Relaxed surfaces of Ge2AsTe6 (C2/c)

Miller indices refer to the conventional cell with roughly a = 14.3 Å, b = 11.5 Å, c = 7.4 Å, beta = 118.7°. A slab's termination, or an adsorbate's site, needn't be the most stable one. Unless it was free, the lattice is the bulk crystal's, which may come from another functional.

A (110) slab (8 As, 16 Ge and 48 Te atoms), relaxed in r2SCAN+rVV10:
72
Lattice="9.0388 0 0 3.9991 13.4159 0 0 0 30.3198" pbc="T T F"
Te 5.203 6.788 6.946
Te 4.637 4.062 6.969
Te 8.816 0.223 7.224
Te 10.932 10.58 7.248
As 1.479 2.229 7.298
As 8.841 9.046 7.585
Te 3.735 0.893 7.931
Ge 6.606 0.583 8.619
Te 10.051 6.945 8.704
Ge 3.669 7.321 8.942
Te 6.973 3.108 9.542
Ge 4.161 3.167 9.543
Te 1.347 3.552 9.563
Te 4.552 9.746 9.661
Te 8.077 10.543 9.655
Ge 10.859 10.395 9.986
Te 7.226 6.515 10.647
Te 4.969 13.047 10.861
Te 4.483 5.877 11.047
Te 11.226 12.823 11.08
Ge 7.739 8.959 12.002
Te 3.979 1.745 12.081
Ge 1.215 2.176 12.068
Te 10.541 8.596 12.181
Te 7.354 2.596 12.328
Te 4.877 9.26 12.443
Te 1.716 4.898 12.997
Te 8.246 11.69 13.134
Ge 7.808 5.181 13.348
Ge 5.323 11.871 13.488
Te 5.204 5.52 14.332
As 3.578 3.215 14.424
As 10.103 9.949 14.52
Te 11.782 12.207 14.498
Te 8.072 7.789 14.733
Te 1.544 1.072 14.792
Te 5.758 1.647 15.468
Te 3.229 8.346 15.527
As 10.236 6.186 15.74
Te 8.558 3.928 15.762
As 7.723 12.92 15.836
Te 6.097 10.615 15.928
Ge 5.978 4.264 16.771
Ge 3.492 10.954 16.912
Te 3.054 4.445 17.125
Te 9.585 11.236 17.263
Te 6.423 6.875 17.817
Te 8.987 0.123 17.932
Te 9.799 7.538 18.079
Ge 6.086 0.543 18.192
Te 3.323 0.974 18.179
Ge 3.561 7.175 18.258
Te 9.114 3.311 19.18
Te 6.818 10.258 19.213
Te 6.332 3.088 19.399
Te 4.075 9.62 19.613
Ge 9.48 5.74 20.274
Te 3.224 5.592 20.605
Te 6.749 6.388 20.599
Te 9.954 12.583 20.697
Te 4.327 13.027 20.718
Ge 7.139 12.968 20.717
Ge 7.631 8.813 21.318
Ge 0.695 2.136 21.641
Te 10.289 9.189 21.556
Te 3.567 1.825 22.329
As 2.46 7.089 22.674
As 5.823 0.49 22.962
Te 7.524 2.496 23.036
Te 9.407 5.555 23.012
Te 6.098 9.347 23.314
Te 6.663 12.073 23.291

A (13-1) slab (8 As, 16 Ge and 48 Te atoms), relaxed in r2SCAN+rVV10 with the first 33 atoms held:
72
Lattice="12.4606 0 0 -5.5328 12.1649 0 0 0 28.8549" pbc="T T F"
Te -0.193 10.236 11.604
Te 5.072 10.463 11.672
Te 4.865 2.313 11.808
Ge -2.102 8.287 12.534
Ge 3.265 8.345 12.503
As 6.812 8.317 12.521
Ge 3.032 4.322 12.563
As 6.579 4.292 12.576
Ge 10.126 4.264 12.594
Te -3.935 10.296 13.288
Te 8.319 2.147 13.425
Te 1.123 2.373 13.493
Te 1.356 6.49 13.608
Te 8.551 6.421 13.835
Te 2.295 10.611 13.877
Te 5.098 7.858 14.593
Te -1.158 12.048 14.636
Te 6.037 11.979 14.862
Te -0.658 3.931 14.977
Te 4.607 4.158 15.046
Te -1.133 8.173 15.182
Ge 2.8 2.04 15.876
As 6.347 2.013 15.895
Ge 9.893 1.982 15.907
Ge -2.966 10.182 15.937
As 0.581 10.152 15.949
Ge 4.128 10.125 15.968
Te 8.06 3.991 16.662
Te 2.321 8.007 16.798
Te 7.586 8.234 16.867
Te 0.891 0.186 16.982
Te 8.086 0.116 17.208
Te 1.83 4.307 17.251
Te -4.014 8.912 7.04
Te 11.354 0.017 7.41
Te 5.351 2.614 7.613
Te 10.518 3.618 7.608
Te 4.58 8.741 8.072
Te 7.18 0.767 8.728
As -0.055 2.073 8.715
As 6.762 10.083 8.672
Ge -1.222 10.785 9.094
Te -2.456 8.397 9.22
Ge 9.02 2.543 9.434
Ge 3.633 2.483 9.514
Ge 3.424 10.651 9.503
Te 1.936 4.405 9.879
Te 2.321 0.256 9.986
Te 1.633 8.72 10.137
Te 8.137 4.792 10.416
Te 11.018 1.844 11.051
Te 4.847 6.223 11.309
Te -0.374 6.127 11.523
Te 5.633 5.634 17.808
Te -1.827 5.866 17.945
Te 4.665 1.533 17.965
Te 5.801 9.69 18.47
Te 10.965 1.947 18.681
Te -1.736 10.082 18.656
Ge 3.515 8.28 19.121
Ge 9.035 3.884 19.158
Ge 3.789 3.959 19.273
Ge -3.08 7.759 19.344
As 0.29 3.771 19.385
As 0.115 8.306 19.56
Te 7.181 1.854 20.151
Te 7.074 6.086 20.214
Te 1.987 10.002 20.397
Te 2.068 2.227 20.535
Te 2.891 6.25 20.604
Te 5.696 3.733 21.388
Te -1.434 7.696 21.549

A (11-1) slab (4 As, 8 Ge and 24 Te atoms), relaxed in r2SCAN+rVV10 with the first 15 atoms held:
36
Lattice="9.0388 0 0 -0.7703 9.322 0 0 0 26.4527" pbc="T T F"
Te 3.458 2.78 11.021
Ge 0.552 3.253 11.021
As 2.917 5.896 10.992
Te 2.484 8.57 11.314
Te 6.406 1.455 12.744
Te 0.688 5.548 12.798
Te 5.06 6.631 13.199
Te 0.113 1.401 13.253
Te 3.264 3.608 14.683
Te 3.061 0.077 14.976
Ge 0.464 3.642 15.032
As 2.832 6.282 15.005
Te 7.823 7.893 15.036
Ge 5.197 8.926 14.976
Te 6.594 3.981 15.207
Te 7.539 4.097 7.11
Te 5.819 0.829 8.529
As 5.561 3.513 8.763
Te 0.035 1.052 8.927
Te 4.795 6.61 8.933
Te 1.311 5.144 8.967
Ge 7.709 5.991 9.112
Ge 3.073 0.888 9.186
Te 8.189 8.293 10.728
Te 6.894 4.251 10.975
Ge 5.274 8.504 10.971
Te 6.464 1.775 16.878
Ge 3.507 2.204 16.928
Te 4.408 7.162 17.047
Te 0.893 5.597 17.054
Ge 6.982 6.099 17.189
As 0.197 8.722 17.16
Te 0.764 2.057 17.481
Te 3.794 4.356 18.756
Te 7.306 8.204 18.904
Te 6.414 4.377 19.314

A (001) slab (4 As, 8 Ge and 24 Te atoms), relaxed in r2SCAN+rVV10 with the first 15 atoms held:
36
Lattice="9.0388 0 0 -1.7495 8.8678 0 0 0 25.9423" pbc="T T F"
Te 0.572 1.069 11.398
Te 5.285 7.233 11.445
Te 2.105 4.376 11.748
Ge -0.953 7.019 11.722
Ge 5.014 4.503 12.108
Te 1.955 7.146 12.082
Te 5.238 1.585 12.432
Te 7.814 4.289 12.385
As 7.467 0.094 13.51
Te 2.476 1.247 14.635
Te 7.611 7.064 14.588
Te 4.663 4.92 14.938
Ge 1.478 7.409 14.912
Ge 5.102 2.042 15.298
Te 1.917 4.531 15.272
As 5.143 2.197 7.454
Te 6.775 0.341 8.228
Te -0.044 3.421 8.279
Te 2.096 7.023 8.429
Ge 0.649 0.742 8.698
Te -0.628 6.712 8.75
Ge 2.482 4.235 9.051
Te 5.525 4.332 9.057
Te 3.313 1.456 9.223
As 7.37 2.521 10.403
Te 8.017 2.497 15.631
Te 4.106 8.183 15.566
As 0.682 0.427 16.71
Te 1.176 7.854 17.785
Ge 1.81 4.422 17.947
Te 4.72 2.336 18.35
Ge 7.563 2.446 18.331
Te -0.363 5.695 18.552
Te 5.926 8.673 18.684
Te 4.196 5.03 18.801
Te 1.363 2.037 18.86

A (111) slab (6 As, 12 Ge and 36 Te atoms), relaxed in r2SCAN+rVV10 with the first 20 atoms held:
54
Lattice="9.0388 0 0 4.7694 12.6637 0 0 0 27.5701" pbc="T T F"
Te 8.662 7.912 11.505
Te 5.916 7.408 11.598
Te 2.719 1.29 12.128
Te 11.61 9.941 12.283
As 9.716 12.124 12.308
Ge 5.477 10.075 12.737
Te 8.624 4.046 12.943
Ge 2.494 3.974 13.318
Te 5.294 3.65 13.449
Te 8.103 10.428 13.709
Te 13.764 12.553 13.861
Te 2.765 6.667 14.121
Ge 5.566 6.342 14.252
Te 8.474 6.27 14.627
Ge 2.582 0.241 14.834
Te 5.489 0.376 15.287
As 12.151 10.857 15.262
Te 5.341 9.026 15.443
Te 2.143 2.909 15.972
Te 8.436 2.405 16.065
Te 11.98 12.629 7.007
Te 8.574 6.149 7.791
Te 6.182 4.328 7.859
Te 4.06 2.205 8.014
As 2.37 4.216 8.036
Te 11.23 8.812 8.047
Te 6.129 9.197 8.307
Ge 7.408 2.089 8.388
Ge 8.739 8.861 8.969
Ge 11.71 11.126 9.295
Te 9.779 2.629 9.361
Te 8.994 11.551 9.723
Te 5.696 11.238 10.045
Ge 9.165 5.349 10.355
Te 2.851 5.48 10.351
As 4.649 2.886 10.823
Te 6.871 1.405 10.93
Te 10.228 8.911 16.64
As 3.411 7.431 16.747
Te 5.209 4.837 17.219
Ge 7.933 4.968 17.215
Te 7.133 11.742 17.525
Te 12.874 11.429 17.847
Te 7.32 7.688 18.209
Ge 10.157 11.854 18.275
Ge 8.36 1.456 18.601
Ge 9.691 8.228 19.182
Te 1.93 1.12 19.263
Te 5.869 1.505 19.523
As 5.689 6.101 19.534
Te 3.999 8.112 19.556
Te 10.917 5.989 19.711
Te 8.524 4.168 19.779
Te 9.887 10.351 20.563

A (31-1) slab (6 As, 12 Ge and 36 Te atoms), relaxed in r2SCAN+rVV10 with the first 20 atoms held:
54
Lattice="9.3538 0 0 -3.9894 12.9307 0 0 0 26.6983" pbc="T T F"
Te 0.51 4.821 11.112
Te -1.074 10.819 11.358
Te 6.439 2.112 11.681
Te 4.854 8.11 11.927
As -1.799 8.34 12.236
Te 1.352 8.215 12.492
Ge 3.3 10.368 12.603
Te 5.505 12.221 12.714
Te 2.641 1.739 13.192
Ge 4.723 3.731 13.23
Te 6.999 5.511 13.537
Te 1.419 12.333 13.73
Ge 7.685 1.182 14.037
Te 0.413 3.174 14.076
Te 2.914 5.623 14.553
Ge 5.119 7.476 14.665
Te -2.287 9.629 14.776
As 0.864 9.504 15.032
Te 3.565 9.734 15.34
Te 5.969 2.802 15.586
Te 3.949 6.035 6.481
Te -0.692 11.566 7.649
Te 1.949 2.861 7.655
Te 1.773 7.142 7.764
Te 7.53 4.023 7.926
As 4.4 3.94 7.961
Ge 0.543 4.924 8.482
Te 4.781 9.654 8.783
Ge -2.655 11.408 9.317
Ge 0.469 9.626 9.419
Te -1.775 7.39 9.644
Te 4.58 0.845 9.832
Te 2.775 11.229 9.934
Te 0.092 0.662 10.259
Te 4.097 4.938 10.387
Ge 2.373 2.486 10.522
As 7.111 4.844 10.615
Te 2.52 0.141 16.131
Te 0.142 6.969 16.051
As 5.252 0.252 16.569
Te 8.28 0.136 16.846
Ge 1.041 2.671 16.846
Te 3.118 4.537 17.125
Ge -1.665 8.965 17.336
Te 5.745 6.969 17.558
Te 0.773 10.42 17.629
Te -1.042 4.197 17.926
Te 3.423 8.494 18.085
Ge 1.491 6.413 18.318
Ge -1.512 12.716 18.724
As 7.96 1.758 18.916
Te 4.806 0.804 19.325
Te -2.76 10.521 19.273
Te 1.189 1.905 19.639

A (30-1) slab (10 As, 20 Ge and 60 Te atoms), relaxed in r2SCAN+rVV10 with the first 38 atoms held:
90
Lattice="11.4792 0 0 0 19.5915 0 0 0 27.3901" pbc="T T F"
As 6.665 6.922 11.421
As 10.554 16.718 11.421
Te 8.275 4.741 11.727
Te 1.022 8.669 11.678
Te 8.943 14.537 11.727
Te 4.718 18.465 11.678
Ge 4.817 1.753 11.759
Ge 0.922 11.549 11.759
Te 4.55 4.637 11.983
Te 1.189 14.433 11.983
Te 10.29 2.179 13.133
Te 6.929 11.975 13.133
Te 2.536 2.075 13.389
Ge 10.557 5.064 13.358
Te 10.457 7.943 13.438
Te 3.204 11.871 13.389
Ge 6.662 14.859 13.358
Te 6.762 17.739 13.438
As 4.814 9.69 13.695
As 0.925 19.486 13.695
Te 6.762 1.642 13.952
Ge 6.662 4.522 14.033
Te 3.204 7.51 14.001
Te 10.457 11.438 13.952
Ge 10.557 14.317 14.033
Te 2.536 17.306 14.001
Te 6.929 7.406 14.257
Te 10.29 17.202 14.257
Te 1.189 4.948 15.407
Te 4.55 14.744 15.407
Ge 0.922 7.832 15.632
Ge 4.817 17.628 15.632
Te 4.718 0.916 15.712
Te 8.943 4.844 15.663
Te 1.022 10.712 15.712
Te 8.275 14.64 15.663
As 10.554 2.663 15.969
As 6.665 12.459 15.969
Te 1.239 2.609 7.321
Te 6.477 0.278 7.841
Te 10.736 10.123 7.872
Te 7.03 6.742 8.618
Te 10.15 16.363 8.703
Te 10.449 2.533 8.789
Ge 6.703 9.412 8.933
Ge 10.533 19.19 8.972
Te 3.202 1.963 9.254
As 4.742 4.158 9.314
As 0.89 13.865 9.337
Te 6.93 2.598 9.379
Te 10.288 5.913 9.381
Te 2.507 11.784 9.354
Te 6.973 15.726 9.394
Te 10.14 12.339 9.458
Ge 10.486 8.527 9.895
Ge 6.73 18.322 9.9
Te 4.646 9.113 10.767
Te 1.104 18.947 10.761
Ge 0.821 2.34 11.123
Te 0.958 5.21 11.086
Ge 4.734 12.104 11.109
Te 4.779 14.999 11.089
Te 8.908 19.137 11.145
Te 8.279 9.279 11.176
Te 8.908 0.244 16.245
Te 8.279 10.102 16.214
Te 4.779 4.381 16.301
Ge 4.734 7.276 16.281
Te 0.958 14.171 16.305
Ge 0.821 17.041 16.268
Te 1.104 0.434 16.629
Te 4.646 10.268 16.623
Ge 6.73 1.059 17.491
Ge 10.486 10.854 17.495
Te 10.14 7.042 17.932
Te 6.973 3.655 17.996
Te 2.507 7.597 18.036
Te 10.288 13.468 18.01
Te 6.93 16.783 18.011
As 0.89 5.516 18.053
As 4.742 15.223 18.076
Te 3.202 17.418 18.136
Ge 10.533 0.191 18.418
Ge 6.703 9.969 18.457
Te 10.449 16.848 18.601
Te 10.15 3.018 18.688
Te 7.03 12.639 18.772
Te 10.736 9.258 19.518
Te 6.477 19.103 19.549
Te 1.239 16.772 20.069

A (10-1) slab (6 As, 12 Ge and 36 Te atoms), relaxed in r2SCAN+rVV10 with the first 22 atoms held:
54
Lattice="11.4792 0 0 0 12.4606 0 0 0 25.9944" pbc="T T F"
Te 1.022 1.123 10.873
Te 4.718 7.354 10.873
Te 6.762 5.572 11.546
Te 10.457 11.802 11.546
Te 2.536 4.865 11.615
Te 3.204 11.096 11.615
Te 10.29 4.607 11.714
Te 6.929 10.837 11.714
As 4.814 0.349 12.997
Ge 0.922 3.032 13.03
Ge 4.817 3.896 12.964
As 0.925 6.579 12.997
Ge 4.817 9.263 13.03
Ge 0.922 10.126 12.964
Te 6.929 2.321 14.281
Te 10.29 8.551 14.281
Te 10.457 1.356 14.448
Te 3.204 2.063 14.38
Te 6.762 7.586 14.448
Te 2.536 8.293 14.38
Te 4.718 5.804 15.121
Te 1.022 12.035 15.121
Te 6.943 1.985 7.007
Te 10.674 8.293 7.188
Te 10.244 0.878 7.295
Te 0.934 11.82 7.892
Te 9.049 4.744 7.953
Te 8.368 10.99 8.006
As 6.685 0.358 9.012
As 10.51 6.587 9.165
Ge 6.622 3.712 9.309
Ge 10.812 10.012 9.303
Ge 10.299 2.814 9.528
Ge 6.838 9.156 9.662
Te 8.078 1.895 10.741
Te 4.469 2.148 10.717
Te 1.285 8.422 10.747
Te 9.041 8.141 10.792
Te 1.285 4.737 15.247
Te 9.041 5.017 15.202
Te 4.469 11.01 15.277
Te 8.078 11.263 15.253
Ge 6.838 4.002 16.333
Ge 10.299 10.344 16.466
Ge 10.812 3.146 16.691
Ge 6.622 9.446 16.685
As 10.51 6.571 16.829
As 6.685 0.34 16.983
Te 8.368 2.168 17.988
Te 9.049 8.414 18.041
Te 0.934 1.338 18.103
Te 10.244 12.281 18.699
Te 10.674 4.865 18.806
Te 6.943 11.173 18.987

A (021) slab (6 As, 12 Ge and 36 Te atoms), relaxed in r2SCAN+rVV10 with the first 21 atoms held:
54
Lattice="9.3538 0 0 3.7988 12.8128 0 0 0 27.8232" pbc="T T F"
Te 1.667 3.522 11.454
Te 6.936 4.544 11.486
Te 8.24 0.539 12.068
Ge 4.336 9.663 12.159
Te 4.442 1.982 12.65
Te 8.71 10.831 12.782
Ge 8.817 3.15 13.273
Te 4.913 12.274 13.364
Te 6.217 8.269 13.946
Ge 6.157 0.22 14.035
Te 11.485 9.29 13.978
Te 3.23 5.197 14.311
Te 9.081 5.771 14.287
As 6.381 5.433 14.471
As 3.718 2.501 15.228
Te 1.017 2.163 15.412
Te 6.868 2.736 15.388
Ge 3.941 7.714 15.664
Te 11.766 11.456 15.721
Te 7.68 12.477 15.753
Te 8.984 8.472 16.335
Ge 6.322 4.715 7.2
Te 2.277 6.258 7.519
Te 7.424 6.989 8.19
Te 4.044 4.446 8.556
Te 7.347 3.024 9.02
Te 5.175 0.175 9.467
Ge 2.417 7.943 9.552
Te 11.962 10.591 9.734
Te 1.432 1.407 9.777
Ge 9.145 5.214 9.801
Te 6.114 10.19 9.903
As 9.305 10.531 10.162
As 6.729 7.703 10.628
Te 4.187 6.984 11.194
Te 9.937 7.499 11.322
Ge 6.952 12.705 11.366
Ge 10.5 4.726 16.463
Te 5.172 9.916 16.941
Te 5.56 5.971 17.152
Ge 9.579 10.976 17.634
Te 11.165 7.372 17.663
Te 3.309 3.262 18.078
As 3.393 0.684 18.335
Te 8.36 4.297 18.271
Ge 6.966 8.138 18.395
Te 6.073 0.802 18.562
Te 0.086 0.223 19.104
As 4.425 10.443 19.421
Te 7.676 10.42 19.725
Te 4.772 7.182 19.766
Te 11.091 9.988 19.8
Te 8.534 6.418 19.903
Ge 11.123 12.589 20.758
